Relaxed structures: R-3m PdCoO2(01-15) on Fm-3m TiC(100)

5 cells of PdCoO2(01-15) on 10 of TiC(100), with [5-501] along [01-2]; the film is strained by −2.9% and −4.7% in the plane and +4.4% along its normal. The learned potential PET-MAD placed the film on the substrate, for up to three pairs of terminations. DFT then relaxed up to 6 Å on each side of the interface, with the rest of the substrate held and the rest of the film rigid, and the same atoms of each slab alone.

The interface (60 C, 30 Co, 60 O, 30 Pd and 60 Ti atoms), relaxed in r2SCAN+rVV10:
240
Lattice="3.0589 9.1767 0 -9.1767 3.0589 0 0 0 38.4" pbc="T T F"
C -0.001 0 7.038
C -6.119 3.059 7.038
C -3.06 3.059 7.038
C -0.001 3.059 7.038
C -6.119 6.118 7.038
C -3.06 6.118 7.038
C -0.001 6.118 7.038
C -6.119 9.177 7.038
C -3.06 9.177 7.038
C -0.001 9.177 7.038
Ti -4.59 1.53 7.139
Ti -1.531 1.53 7.139
Ti -7.649 4.589 7.139
Ti -4.59 4.589 7.139
Ti -1.531 4.589 7.139
Ti 1.528 4.589 7.139
Ti -4.59 7.648 7.139
Ti -1.531 7.648 7.139
Ti 1.528 7.648 7.139
Ti -4.59 10.707 7.139
Ti -0.001 0.002 9.228
C -1.531 1.529 9.211
Ti -6.119 3.061 9.228
Ti -3.06 3.061 9.228
Ti -0.001 3.061 9.228
C -7.649 4.588 9.211
C -4.59 4.588 9.211
C -1.531 4.588 9.211
C 1.528 4.588 9.211
Ti -6.119 6.12 9.228
Ti -3.06 6.12 9.228
Ti -0.001 6.12 9.228
C -4.59 7.647 9.211
C -1.531 7.647 9.211
C 1.528 7.647 9.211
Ti -6.119 9.178 9.228
Ti -3.06 9.178 9.228
Ti -0.001 9.178 9.228
C -4.59 10.706 9.211
C -1.531 10.706 9.211
C 0 -0.001 11.364
Ti -4.589 1.532 11.372
Ti -1.531 1.532 11.372
C -6.118 3.058 11.364
C -3.059 3.058 11.364
C 0 3.058 11.364
Ti -7.648 4.591 11.372
Ti -4.589 4.591 11.372
Ti -1.531 4.591 11.372
Ti 1.528 4.591 11.372
C -6.118 6.117 11.364
C -3.059 6.117 11.364
C 0 6.117 11.364
Ti -4.589 7.649 11.372
Ti -1.531 7.649 11.372
Ti 1.528 7.649 11.372
C -6.118 9.176 11.364
C -3.059 9.176 11.364
C 0 9.176 11.364
Ti -4.589 10.708 11.372
C -1.524 1.529 13.533
Ti -9.165 3.057 13.519
Ti -6.111 3.056 13.527
Ti -3.056 3.056 13.52
Ti 0.008 3.053 13.514
C -7.639 4.588 13.526
C -4.585 4.588 13.538
C -1.524 4.588 13.543
Ti -6.114 6.113 13.528
Ti -3.055 6.12 13.523
Ti 0.003 6.118 13.519
C -7.644 7.644 13.544
C -4.585 7.643 13.541
C -1.527 7.646 13.531
C 1.538 7.643 13.53
Ti -6.113 9.172 13.516
Ti -3.054 9.172 13.53
Ti -0.002 9.174 13.525
C -4.583 10.702 13.542
C -1.525 10.702 13.533
Ti -1.525 1.524 15.643
Ti -1.513 4.585 15.649
Ti 1.546 7.646 15.639
C -6.103 3.056 15.684
C -3.042 3.056 15.708
C 0.003 3.056 15.669
Ti -7.624 4.587 15.673
Ti -4.566 4.587 15.661
Ti 1.525 4.58 15.664
C -6.112 6.125 15.722
C -3.048 6.104 15.706
C 0.012 6.111 15.678
Ti -4.597 7.631 15.67
Ti -1.52 7.642 15.681
C -6.113 9.16 15.715
C -3.06 9.161 15.692
C 0.021 9.173 15.682
Ti -4.57 10.698 15.671
Ti -1.522 10.693 15.681
C -6.104 12.23 15.689
Ti -0.021 3.002 17.724
C -4.568 1.544 17.804
Ti -3.05 3.049 17.794
Ti -6.073 3.097 17.764
C -7.603 4.596 17.794
Ti -6.093 6.117 17.847
Ti -3.073 6.082 17.78
Ti 0.039 6.153 17.751
C -1.5 7.642 17.814
C 1.574 7.668 17.831
Ti -3.097 9.124 17.777
Ti -6.132 9.168 17.776
Ti 0.082 9.153 17.764
Ti -6.109 12.211 17.754
C -1.524 1.52 17.891
C -4.563 4.588 17.856
C -4.585 7.619 17.913
C -4.603 10.676 17.872
C -1.499 4.562 17.974
C 1.474 4.607 17.988
Pd -0.035 4.479 19.749
Pd -1.546 9.92 19.674
Pd -7.953 4.711 19.759
Pd -1.482 7.173 19.779
Pd -3.832 11.013 19.821
O -3.746 2.737 20.618
O -6.247 7.576 20.624
O -5.032 5.152 20.667
O 1.678 6.927 20.675
O 0.45 9.434 20.655
Co -2.061 2.02 20.834
Co -3.339 4.487 20.849
Co -4.567 6.921 20.861
Co 2.1 8.688 20.892
O -1.551 3.826 21.025
Co -5.845 9.304 20.967
O -0.353 1.295 21.065
O -2.811 6.273 21.071
O -4.059 8.711 21.068
O -5.369 11.108 21.131
Pd -7.61 6.881 21.849
Pd -5.15 2.062 21.923
Pd -6.362 4.46 21.922
Pd 0.332 6.278 21.906
Pd -0.859 8.73 21.982
O -2.058 2.035 22.712
O -3.277 4.479 22.727
O -4.516 6.928 22.735
O 2.203 8.754 22.778
O -5.731 9.361 22.809
Co -0.344 1.351 22.941
Co -1.556 3.809 22.92
Co -2.794 6.254 22.948
Co -4.011 8.701 22.941
Co -5.249 11.147 22.982
O 0.168 3.134 23.123
O -7.79 3.748 23.147
O -1.068 5.585 23.147
O -3.504 10.492 23.142
O -2.287 8.029 23.157
Pd -3.43 1.347 23.983
Pd -4.651 3.799 23.995
Pd -5.893 6.239 23.98
Pd 0.846 8.058 24.02
Pd -7.117 8.664 24.009
O -0.307 1.372 24.846
O -1.536 3.811 24.832
O -2.758 6.266 24.851
O -3.972 8.719 24.855
O -5.19 11.165 24.868
Co 0.191 3.149 25.03
Co -7.756 3.768 25.04
Co -1.038 5.592 25.038
Co -2.254 8.045 25.043
Co -3.467 10.497 25.04
O -6.025 3.104 25.238
O 0.685 4.925 25.239
O -7.258 5.549 25.234
O -0.533 7.37 25.244
O -1.741 9.828 25.236
Pd -1.68 0.684 26.093
Pd -2.904 3.131 26.093
Pd -4.127 5.578 26.093
Pd -5.351 8.025 26.093
Pd -6.574 10.472 26.093
O 0.22 3.164 26.934
O -7.733 3.776 26.934
O -1.003 5.612 26.934
O -2.227 8.059 26.934
O -3.451 10.506 26.934
Co -6.006 3.11 27.14
Co 0.724 4.945 27.14
Co -7.229 5.557 27.14
Co -0.5 7.393 27.14
Co -1.723 9.84 27.14
O -4.283 2.441 27.328
O -5.506 4.888 27.328
O 1.223 6.724 27.328
O -6.73 7.335 27.328
O -0.001 9.171 27.328
Pd -1.154 2.476 28.171
Pd -9.107 3.088 28.171
Pd -2.378 4.923 28.171
Pd -3.601 7.371 28.171
Pd -4.825 9.818 28.171
O -5.979 3.124 29.039
O 0.75 4.96 29.039
O -7.203 5.572 29.039
O -0.473 7.407 29.039
O -1.697 9.854 29.039
Co -4.254 2.458 29.247
Co -5.478 4.905 29.247
Co 1.252 6.741 29.247
Co -6.701 7.352 29.247
Co 0.028 9.188 29.247
O -2.538 1.786 29.408
O -3.762 4.233 29.408
O -4.986 6.68 29.408
O 1.744 8.515 29.408
O -6.209 9.127 29.408
Pd 0.551 1.801 30.234
Pd -0.672 4.248 30.234
Pd -1.896 6.695 30.234
Pd -3.119 9.142 30.234
Pd -4.343 11.589 30.234
O -4.183 2.495 31.123
O -5.406 4.942 31.123
O 1.323 6.777 31.123
O -6.63 7.389 31.123
O 0.1 9.224 31.123
Co -2.445 1.835 31.24
Co -3.668 4.283 31.24
Co -4.892 6.73 31.24
Co 1.838 8.565 31.24
Co -6.115 9.177 31.24
O -0.776 1.138 31.506
O -2 3.586 31.506
O -3.223 6.033 31.506
O -4.447 8.48 31.506
O -5.671 10.927 31.506

The strained slab of R-3m PdCoO2(01-15) alone (30 Co, 60 O and 30 Pd atoms), relaxed in r2SCAN+rVV10:
120
Lattice="3.0589 9.1767 0 -9.1767 3.0589 0 0 0 25.6" pbc="T T F"
Pd -6.747 2.718 7.029
Pd -0.017 4.554 7.029
Pd -7.97 5.166 7.029
Pd -1.241 7.001 7.029
Pd -2.464 9.448 7.029
O -3.771 2.677 7.678
O -4.994 5.125 7.678
O 1.735 6.96 7.678
O -6.218 7.572 7.678
O 0.512 9.407 7.678
Co -2.099 1.984 7.929
Co -3.322 4.431 7.929
Co -4.546 6.878 7.929
Co 2.184 8.713 7.929
Co -5.769 9.325 7.929
O -0.342 1.332 8.066
O -1.566 3.78 8.066
O -2.789 6.227 8.066
O -4.013 8.674 8.066
O -5.237 11.121 8.066
Pd -5.069 2.028 9.007
Pd -6.293 4.475 9.007
Pd 0.437 6.311 9.007
Pd -7.516 6.922 9.007
Pd -0.786 8.758 9.007
O -1.985 2.041 9.794
O -3.209 4.488 9.794
O -4.432 6.935 9.794
O 2.297 8.77 9.794
O -5.656 9.382 9.794
Co -0.264 1.372 9.983
Co -1.488 3.819 9.983
Co -2.711 6.266 9.983
Co -3.935 8.713 9.983
Co -5.158 11.16 9.983
O 0.24 3.153 10.197
O -7.714 3.765 10.197
O -0.984 5.6 10.197
O -2.208 8.047 10.197
O -3.431 10.494 10.197
Pd -3.353 1.356 11.053
Pd -4.577 3.803 11.053
Pd -5.8 6.25 11.053
Pd 0.929 8.086 11.053
Pd -7.024 8.697 11.053
O -0.232 1.387 11.886
O -1.456 3.834 11.886
O -2.679 6.281 11.886
O -3.903 8.729 11.886
O -5.126 11.176 11.886
Co 0.268 3.167 12.087
Co -7.685 3.779 12.087
Co -0.955 5.614 12.087
Co -2.179 8.061 12.087
Co -3.403 10.508 12.087
O -5.958 3.113 12.286
O 0.772 4.948 12.286
O -7.182 5.56 12.286
O -0.452 7.395 12.286
O -1.676 9.842 12.286
Pd -1.604 0.7 13.141
Pd -2.828 3.147 13.141
Pd -4.051 5.595 13.141
Pd -5.275 8.042 13.141
Pd -6.498 10.489 13.141
O 0.296 3.181 13.982
O -7.657 3.793 13.982
O -0.927 5.628 13.982
O -2.151 8.075 13.982
O -3.375 10.522 13.982
Co -5.93 3.127 14.188
Co 0.8 4.962 14.188
Co -7.153 5.574 14.188
Co -0.424 7.409 14.188
Co -1.647 9.856 14.188
O -4.207 2.458 14.376
O -5.431 4.905 14.376
O 1.299 6.74 14.376
O -6.654 7.352 14.376
O 0.076 9.187 14.376
Pd -1.078 2.493 15.219
Pd -9.031 3.105 15.219
Pd -2.301 4.94 15.219
Pd -3.525 7.387 15.219
Pd -4.749 9.834 15.219
O -5.903 3.141 16.086
O 0.826 4.977 16.086
O -7.127 5.588 16.086
O -0.397 7.424 16.086
O -1.621 9.871 16.086
Co -4.178 2.475 16.295
Co -5.402 4.922 16.295
Co 1.328 6.757 16.295
Co -6.625 7.369 16.295
Co 0.104 9.204 16.295
O -2.462 1.803 16.456
O -3.686 4.25 16.456
O -4.91 6.697 16.456
O 1.82 8.532 16.456
O -6.133 9.144 16.456
Pd -0.596 4.265 17.282
Pd -8.55 4.876 17.282
Pd -1.82 6.712 17.282
Pd -3.044 9.159 17.282
Pd -4.267 11.606 17.282
O -4.107 2.511 18.171
O -5.33 4.958 18.171
O 1.399 6.794 18.171
O -6.554 7.406 18.171
O 0.176 9.241 18.171
Co -2.369 1.852 18.287
Co -3.592 4.299 18.287
Co -4.816 6.746 18.287
Co 1.914 8.582 18.287
Co -6.039 9.194 18.287
O -0.7 1.155 18.554
O -1.924 3.602 18.554
O -3.147 6.049 18.554
O -4.371 8.496 18.554
O -5.595 10.944 18.554

The interface (60 C, 30 Co, 60 O, 30 Pd and 60 Ti atoms), relaxed in r2SCAN+rVV10:
240
Lattice="3.0589 9.1767 0 -9.1767 3.0589 0 0 0 38.4" pbc="T T F"
C -0.001 0 7.119
C -6.119 3.059 7.119
C -3.06 3.059 7.119
C -0.001 3.059 7.119
C -6.119 6.118 7.119
C -3.06 6.118 7.119
C -0.001 6.118 7.119
C -6.119 9.177 7.119
C -3.06 9.177 7.119
C -0.001 9.177 7.119
Ti -4.59 1.53 7.22
Ti -1.531 1.53 7.22
Ti -7.649 4.589 7.22
Ti -4.59 4.589 7.22
Ti -1.531 4.589 7.22
Ti 1.528 4.589 7.22
Ti -4.59 7.648 7.22
Ti -1.531 7.648 7.22
Ti 1.528 7.648 7.22
Ti -4.59 10.707 7.22
Ti -0.001 0.002 9.309
C -1.531 1.529 9.293
Ti -6.119 3.061 9.309
Ti -3.06 3.061 9.309
Ti -0.001 3.061 9.309
C -7.649 4.588 9.293
C -4.59 4.588 9.293
C -1.531 4.588 9.293
C 1.528 4.588 9.293
Ti -6.119 6.12 9.309
Ti -3.06 6.12 9.309
Ti -0.001 6.12 9.309
C -4.59 7.647 9.293
C -1.531 7.647 9.293
C 1.528 7.647 9.293
Ti -6.119 9.178 9.309
Ti -3.06 9.178 9.309
Ti -0.001 9.178 9.309
C -4.59 10.706 9.293
C -1.531 10.706 9.293
C 0 -0.001 11.446
C -6.118 3.058 11.446
C -3.059 3.058 11.446
C 0 3.058 11.446
C -6.118 6.117 11.446
C -3.059 6.117 11.446
C 0 6.117 11.446
C -6.118 9.176 11.446
C -3.059 9.176 11.446
C 0 9.176 11.446
Ti -4.589 1.532 11.454
Ti -1.531 1.532 11.454
Ti -7.648 4.591 11.454
Ti -4.589 4.591 11.454
Ti -1.531 4.591 11.454
Ti 1.528 4.591 11.454
Ti -4.589 7.649 11.454
Ti -1.531 7.649 11.454
Ti 1.528 7.649 11.454
Ti -4.589 10.708 11.454
Ti 0.003 0.008 13.606
C -1.535 1.533 13.604
Ti -6.119 3.061 13.606
Ti -3.063 3.055 13.608
Ti -0.004 3.061 13.614
C -7.645 4.599 13.62
C -4.592 4.592 13.638
C -1.537 4.586 13.628
C 1.527 4.587 13.605
Ti -6.119 6.12 13.618
Ti -3.064 6.117 13.607
Ti -0.005 6.117 13.601
C -4.59 7.644 13.625
C -1.532 7.641 13.608
C 1.532 7.649 13.615
Ti -6.125 9.172 13.605
Ti -3.061 9.175 13.616
Ti 0.005 9.18 13.605
C -4.583 10.713 13.602
C -1.536 10.703 13.612
Ti -1.552 4.559 15.748
Ti -1.521 7.661 15.742
Ti 1.537 7.678 15.736
Ti -4.595 10.696 15.733
Ti -1.532 10.688 15.748
C 0.005 0.025 15.752
Ti -1.524 1.524 15.775
C -3.085 3.045 15.757
C -6.11 3.075 15.788
C -0.02 3.06 15.791
Ti -7.647 4.61 15.756
Ti -4.599 4.598 15.776
Ti 1.519 4.584 15.76
C -6.111 6.127 15.803
C -3.071 6.119 15.785
C -0.005 6.116 15.786
Ti -4.596 7.643 15.767
C -6.118 9.168 15.755
C -3.066 9.16 15.782
C 0.006 9.169 15.761
Ti -2.939 6.141 17.843
Ti -0.004 6.114 17.832
C -4.577 10.741 17.817
C -1.518 1.526 17.901
Ti -3.094 2.92 17.873
Ti -6.173 3.005 17.852
Ti -9.095 3.137 17.881
C -7.624 4.642 17.942
C 1.45 4.561 17.86
C -1.487 7.63 17.892
C 1.593 7.691 17.894
Ti -6.201 9.25 17.852
Ti -3.058 9.186 17.943
C -1.6 10.621 17.896
Ti -0.015 3.093 17.968
C -1.609 4.554 17.991
Ti -6.216 6.176 18.005
Ti -0.013 9.116 17.953
C -4.647 4.532 18.149
C -4.544 7.661 18.078
O -4.433 4.717 19.576
O -3.253 2.432 19.814
O 0.754 8.954 19.832
O -6.957 9.273 19.831
Co -1.619 1.533 19.897
Co -2.553 4.163 19.911
O -5.826 6.919 19.905
Co -4.009 6.568 19.979
Co 2.47 8.045 19.967
Co -5.205 8.735 20.048
O 0.01 0.646 20.062
O -0.9 3.287 20.167
O -2.214 5.965 20.204
O -4.878 10.558 20.243
O -3.439 8.293 20.281
Pd -5.914 3.944 20.945
Pd -4.669 1.593 21.048
Pd 0.817 5.674 21.094
Pd -0.489 8.249 21.141
Pd -7.152 6.311 21.172
O -2.794 4.007 21.834
O -1.601 1.507 21.853
O -4.016 6.42 21.915
O 2.656 8.202 21.887
Co 0.105 0.795 22.022
O -5.264 8.843 21.953
Co -1.083 3.28 22.066
Co -2.304 5.774 22.092
Co -3.523 8.217 22.131
Co -4.792 10.62 22.074
O -7.317 3.23 22.228
O 0.604 2.573 22.306
O -0.593 5.066 22.31
O -3.021 10.007 22.279
O -1.822 7.536 22.357
Pd -4.168 3.305 23.111
Pd 1.306 7.543 23.147
Pd 0.108 10.015 23.137
Pd -5.392 5.717 23.153
Pd -6.632 8.156 23.183
O 0.155 0.837 23.952
O -1.077 3.296 23.978
O -2.288 5.752 24.002
O -3.505 8.22 24.021
O -4.724 10.656 23.996
Co 0.647 2.617 24.179
Co -7.286 3.253 24.159
Co -0.57 5.075 24.19
Co -1.788 7.537 24.209
Co -2.999 10.002 24.183
O -5.549 2.605 24.372
O 1.152 4.401 24.39
O -6.791 5.03 24.378
O -0.064 6.858 24.391
O -1.272 9.323 24.386
Pd -2.434 2.619 25.234
Pd -3.658 5.066 25.234
Pd -4.881 7.513 25.234
Pd 1.848 9.348 25.234
Pd -6.105 9.96 25.234
O 0.689 2.653 26.081
O -7.264 3.265 26.081
O -0.534 5.1 26.081
O -1.758 7.547 26.081
O -2.982 9.994 26.081
Co -5.536 2.599 26.281
Co 1.194 4.434 26.281
Co -6.759 5.046 26.281
Co -0.03 6.881 26.281
Co -1.253 9.329 26.281
O -3.807 1.933 26.49
O -5.031 4.38 26.49
O 1.699 6.215 26.49
O -6.254 6.827 26.49
O 0.475 8.663 26.49
Pd -0.693 1.96 27.311
Pd -1.917 4.407 27.311
Pd -3.14 6.854 27.311
Pd -4.364 9.301 27.311
Pd -5.587 11.748 27.311
O -5.508 2.614 28.17
O 1.222 4.449 28.17
O -6.732 5.061 28.17
O -0.002 6.896 28.17
O -1.226 9.343 28.17
Co -3.783 1.947 28.395
Co -5.006 4.394 28.395
Co 1.723 6.229 28.395
Co -6.23 6.841 28.395
Co 0.5 8.676 28.395
O -2.056 1.28 28.587
O -3.279 3.727 28.587
O -4.503 6.174 28.587
O 2.227 8.01 28.587
O -5.726 8.621 28.587
Pd -0.213 3.731 29.345
Pd -8.166 4.343 29.345
Pd -1.437 6.179 29.345
Pd -2.66 8.626 29.345
Pd -3.884 11.073 29.345
O -3.7 1.99 30.311
O -4.923 4.437 30.311
O 1.806 6.272 30.311
O -6.147 6.884 30.311
O 0.583 8.719 30.311
Co -1.94 1.34 30.454
Co -3.164 3.788 30.454
Co -4.387 6.235 30.454
Co 2.342 8.07 30.454
Co -5.611 8.682 30.454
O -0.266 0.647 30.714
O -1.489 3.094 30.714
O -2.713 5.541 30.714
O -3.936 7.988 30.714
O -5.16 10.435 30.714
Pd -6.489 3.66 31.323
Pd 0.24 5.495 31.323
Pd -7.713 6.107 31.323
Pd -0.983 7.942 31.323
Pd -2.207 10.389 31.323

The strained slab of R-3m PdCoO2(01-15) alone (30 Co, 60 O and 30 Pd atoms), relaxed in r2SCAN+rVV10:
120
Lattice="3.0589 9.1767 0 -9.1767 3.0589 0 0 0 25.6" pbc="T T F"
O -3.352 2.164 7.065
O -4.575 4.611 7.065
O -5.799 7.058 7.065
O 0.931 8.893 7.065
O -7.022 9.505 7.065
Co -1.679 1.471 7.311
Co -2.902 3.918 7.311
Co -4.126 6.365 7.311
Co 2.604 8.2 7.311
Co -5.349 8.812 7.311
O 0.071 0.816 7.438
O -1.152 3.264 7.438
O -2.376 5.711 7.438
O -3.599 8.158 7.438
O -4.823 10.605 7.438
Pd -5.92 3.938 8.31
Pd 0.81 5.774 8.31
Pd -7.144 6.385 8.31
Pd -0.414 8.221 8.31
Pd -1.638 10.668 8.31
O -1.602 1.509 9.147
O -2.826 3.956 9.147
O -4.05 6.403 9.147
O 2.68 8.238 9.147
O -5.273 8.85 9.147
Co 0.116 0.839 9.311
Co -1.107 3.286 9.311
Co -2.331 5.733 9.311
Co -3.554 8.18 9.311
Co -4.778 10.627 9.311
O 0.618 2.619 9.523
O -7.335 3.231 9.523
O -0.605 5.066 9.523
O -1.829 7.513 9.523
O -3.052 9.96 9.523
Pd -4.202 3.267 10.373
Pd -5.426 5.714 10.373
Pd 1.304 7.55 10.373
Pd -6.649 8.162 10.373
Pd 0.08 9.997 10.373
O 0.15 0.855 11.229
O -1.073 3.302 11.229
O -2.297 5.749 11.229
O -3.52 8.196 11.229
O -4.744 10.643 11.229
Co 0.647 2.633 11.411
Co -7.307 3.244 11.411
Co -0.577 5.08 11.411
Co -1.8 7.527 11.411
Co -3.024 9.974 11.411
O -5.577 2.58 11.613
O 1.153 4.415 11.613
O -6.8 5.027 11.613
O -0.071 6.862 11.613
O -1.294 9.31 11.613
Pd -2.444 2.616 12.465
Pd -3.668 5.063 12.465
Pd -4.891 7.51 12.465
Pd 1.838 9.345 12.465
Pd -6.115 9.957 12.465
O 0.679 2.65 13.312
O -7.274 3.261 13.312
O -0.545 5.097 13.312
O -1.768 7.544 13.312
O -2.992 9.991 13.312
Co -5.546 2.596 13.513
Co 1.184 4.431 13.513
Co -6.769 5.043 13.513
Co -0.04 6.878 13.513
Co -1.263 9.325 13.513
O -3.817 1.93 13.721
O -5.041 4.377 13.721
O 1.689 6.212 13.721
O -6.264 6.824 13.721
O 0.465 8.659 13.721
Pd -0.703 1.956 14.542
Pd -1.927 4.403 14.542
Pd -3.15 6.851 14.542
Pd -4.374 9.298 14.542
Pd -5.598 11.745 14.542
O -5.518 2.611 15.401
O 1.212 4.446 15.401
O -6.742 5.058 15.401
O -0.012 6.893 15.401
O -1.236 9.34 15.401
Co -3.793 1.943 15.626
Co -5.016 4.391 15.626
Co 1.713 6.226 15.626
Co -6.24 6.838 15.626
Co 0.49 8.673 15.626
O -2.066 1.277 15.819
O -3.289 3.724 15.819
O -4.513 6.171 15.819
O 2.217 8.006 15.819
O -5.737 8.618 15.819
Pd -0.223 3.728 16.576
Pd -8.176 4.34 16.576
Pd -1.447 6.175 16.576
Pd -2.67 8.622 16.576
Pd -3.894 11.069 16.576
O -3.71 1.986 17.543
O -4.933 4.433 17.543
O 1.796 6.269 17.543
O -6.157 6.881 17.543
O 0.573 8.716 17.543
Co -1.95 1.337 17.686
Co -3.174 3.784 17.686
Co -4.397 6.231 17.686
Co 2.332 8.067 17.686
Co -5.621 8.678 17.686
O -0.276 0.643 17.945
O -1.499 3.09 17.945
O -2.723 5.537 17.945
O -3.947 7.985 17.945
O -5.17 10.432 17.945
Pd -6.499 3.657 18.554
Pd 0.23 5.492 18.554
Pd -7.723 6.104 18.554
Pd -0.993 7.939 18.554
Pd -2.217 10.386 18.554
